Relaxed crystal structures

K2CrCl6 (Fm-3m), relaxed in r2SCAN+U:
{"group": "Fm-3m", "cell": {"a": 9.714}, "sites": [["K", "8c", 0.25, 0.25, 0.25], ["Cr", "4a", 0, 0, 0], ["Cl", "24e", 0.2365, 0, 0]]}

K2CrCl6 (I4/mmm), relaxed in r2SCAN+U:
{"group": "I4/mmm", "cell": {"a": 6.681, "c": 10.262}, "sites": [["K", "4d", 0, 0.5, 0.25], ["Cr", "2a", 0, 0, 0], ["Cl", "8h", 0.2415, 0.2415, 0], ["Cl", "4e", 0, 0, 0.2278]]}

K2CrCl4 (Cmce), relaxed in r2SCAN+U:
{"group": "Cmce", "cell": {"a": 15.248, "b": 7.138, "c": 7.138}, "sites": [["K", "8d", 0.3624, 0, 0], ["Cr", "4a", 0, 0, 0], ["Cl", "8d", 0.1597, 0, 0], ["Cl", "8f", 0, 0.2367, 0.2367]]}

PdCrCl6 (R3), relaxed in r2SCAN+U:
{"group": "R3", "cell": {"a": 6.09, "c": 18.004}, "sites": [["Cr", "3a", 0, 0, 0.3333], ["Pd", "3a", 0, 0, 0.6665], ["Cl", "9b", 0.3498, -0.0077, 0.0749], ["Cl", "9b", 0.6418, -0.0086, 0.9248]]}

PdCrCl6 (C2), relaxed in r2SCAN+U:
{"group": "C2", "cell": {"a": 6.19, "b": 10.375, "c": 6.404, "beta": 109.89}, "sites": [["Cr", "2a", 0, 0.167, 0], ["Pd", "2a", 0, 0.8315, 0], ["Cl", "4c", 0.2153, 0.9971, 0.2247], ["Cl", "4c", 0.25, 0.6725, 0.2136], ["Cl", "4c", 0.2373, 0.3166, 0.2346]]}

CrCl3 (C2/m), relaxed in r2SCAN+U:
{"group": "C2/m", "cell": {"a": 6.024, "b": 10.431, "c": 6.331, "beta": 107.78}, "sites": [["Cr", "4g", 0, 0.1666, 0], ["Cl", "4i", 0.2144, 0, 0.2224], ["Cl", "8j", 0.2491, 0.3219, 0.2214]]}
